Relaxed crystal structures

ZnGaAsS (Pmn21), relaxed in r2SCAN+rVV10:
{"group": "Pmn2_1", "cell": {"a": 3.909, "b": 7.787, "c": 5.505}, "sites": [["Ga", "2a", 0, 0.1245, 0], ["Zn", "2a", 0, 0.623, 0.0264], ["As", "2a", 0, 0.8667, 0.7552], ["S", "2a", 0, 0.3799, 0.771]]}
